Relaxed structures: C2/m BiS2(10-1) on Fm-3m CaF2(111)

1 cell of BiS2(10-1) on 4 of CaF2(111), with [010] along [10-1]; the film is strained by +4.5% and −4.6% in the plane and +0.5% along its normal. The learned potential PET-MAD placed the film on the substrate, for up to three pairs of terminations. DFT then relaxed up to 6 Å on each side of the interface, with the rest of the substrate held and the rest of the film rigid, and the same atoms of each slab alone.

The interface (16 Bi, 24 Ca, 48 F and 32 S atoms), relaxed in r2SCAN+rVV10:
120
Lattice="3.8374 0 0 0 13.293 0 0 0 56" pbc="T T F"
F 0.004 0.002 7.555
F 1.923 3.325 7.555
F 0.004 6.649 7.555
F 1.923 9.972 7.555
Ca 1.921 1.106 8.364
Ca 0.002 4.429 8.364
Ca 1.921 7.753 8.364
Ca 0.002 11.076 8.364
F 0.004 2.216 9.154
F 1.923 5.539 9.154
F 0.004 8.862 9.154
F 1.923 12.185 9.154
F 1.919 1.107 10.696
F 0 4.431 10.696
F 1.919 7.754 10.696
F 0 11.077 10.696
Ca 3.834 2.215 11.48
Ca 1.915 5.538 11.48
Ca 3.834 8.861 11.48
Ca 1.915 12.185 11.48
F 1.919 3.322 12.269
F 0 6.645 12.269
F 1.919 9.968 12.269
F 0 13.291 12.269
F 0 2.216 13.84
F 1.919 5.539 13.84
F 0 8.862 13.84
F 1.919 12.185 13.84
Ca 0 0 14.623
Ca 1.919 3.323 14.623
Ca 0 6.647 14.623
Ca 1.919 9.97 14.623
F 1.919 1.108 15.407
F 0 4.431 15.407
F 1.919 7.754 15.407
F 0 11.077 15.407
F 0 0 16.973
F 1.919 3.323 16.973
F 0 6.647 16.973
F 1.919 9.97 16.973
Ca 1.919 1.108 17.756
Ca 0 4.431 17.756
Ca 1.919 7.754 17.756
Ca 0 11.077 17.756
F 0 2.216 18.54
F 1.919 5.539 18.54
F 0 8.862 18.54
F 1.919 12.185 18.54
F 1.919 1.093 20.102
F 0.001 4.417 20.099
F 1.919 7.785 20.103
F 0 11.069 20.095
Ca 0.001 2.179 20.859
Ca 1.92 5.571 20.874
Ca 0.001 8.864 20.887
Ca 1.919 12.183 20.893
F 1.92 3.32 21.612
F 0.001 6.64 21.642
F 1.919 10.018 21.701
F 0 13.238 21.676
F 0.003 2.078 23.191
F 1.92 5.599 23.213
F 0.001 8.822 23.179
F 1.918 12.328 23.31
Ca 1.921 3.381 23.836
Ca 1.919 9.955 24.002
Ca 0.002 6.682 24.076
Ca 3.836 13.216 24.093
F 0.002 4.288 24.596
F 0 11.013 24.665
F 1.921 7.855 24.829
F 1.924 1.418 25.083
S 0.009 6.148 26.928
Bi 0.026 2.091 26.961
S 0.008 13.011 27.337
S 0.011 9.59 27.904
Bi 1.928 7.428 28.166
S 1.944 2.309 28.843
S 1.93 4.252 29.536
S 0.014 10.195 29.892
Bi 1.933 12.356 30.051
S 0.013 6.752 30.612
S 0.016 0.822 31.108
Bi 0.012 4.276 31.615
Bi 1.93 7.969 32.223
S 1.933 11.458 32.589
S 1.932 5.509 33.169
Bi 0.014 13.207 33.554
S 1.93 2.089 33.706
S 0.01 8.084 34.301
S 0.016 10.003 35.09
S 1.937 2.724 35.689
Bi 0.017 4.889 35.838
S 1.932 12.589 36.224
S 1.935 6.637 36.812
Bi 1.937 10.125 37.171
Bi 0.012 0.461 37.916
S 0.014 3.95 38.282
S 0.013 11.294 38.862
Bi 1.933 5.698 39.247
S 0.011 7.874 39.399
S 1.929 0.575 39.994
S 1.935 2.495 40.782
S 0.019 8.508 41.382
Bi 1.935 10.673 41.531
S 0.014 5.08 41.917
S 0.016 12.421 42.505
Bi 0.018 2.616 42.864
Bi 1.945 6.246 43.526
S 1.928 9.774 43.98
S 1.924 3.815 44.504
Bi 0.021 11.558 45.015
S 1.939 0.439 45.089
S 0.025 6.306 45.647
S 3.672 8.221 46.356
S 1.944 1.173 47.026
Bi 0.021 3.4 47.114
S 2.005 10.946 47.654
Bi 1.763 8.649 48.222
S 1.945 4.282 48.637

The strained slab of C2/m BiS2(10-1) alone (16 Bi and 32 S atoms), relaxed in r2SCAN+rVV10:
48
Lattice="3.8374 0 0 0 13.293 0 0 0 35.84" pbc="T T F"
S 0.027 6.68 6.733
Bi 3.736 2.013 7.323
S 0.146 13.007 7.829
Bi 1.942 7.451 8.316
S 0.037 9.614 8.447
S 1.804 2.46 9.172
S 1.985 4.412 9.795
S 0.058 10.28 10.409
Bi 1.976 12.429 10.46
S 0.032 6.889 10.968
S 0.042 0.932 11.475
Bi 0.062 4.471 11.96
Bi 1.961 8.092 12.601
S 1.963 11.581 12.967
S 1.963 5.632 13.547
Bi 0.045 0.036 13.932
S 1.961 2.212 14.084
S 0.041 8.206 14.68
S 0.047 10.126 15.468
S 1.968 2.846 16.067
Bi 0.047 5.011 16.217
S 1.963 12.711 16.602
S 1.966 6.759 17.19
Bi 1.967 10.247 17.549
Bi 0.042 0.583 18.294
S 0.045 4.072 18.66
S 0.044 11.416 19.24
Bi 1.964 5.82 19.625
S 0.042 7.996 19.777
S 1.959 0.697 20.372
S 1.966 2.617 21.16
S 0.049 8.63 21.76
Bi 1.966 10.795 21.91
S 0.044 5.203 22.295
S 0.047 12.544 22.883
Bi 0.048 2.739 23.242
Bi 1.976 6.369 23.904
S 1.959 9.896 24.358
S 1.954 3.937 24.883
Bi 0.052 11.68 25.393
S 1.969 0.562 25.467
S 0.056 6.428 26.025
S 3.703 8.343 26.734
S 1.975 1.296 27.404
Bi 0.051 3.522 27.492
S 2.035 11.068 28.032
Bi 1.794 8.771 28.601
S 1.976 4.405 29.015
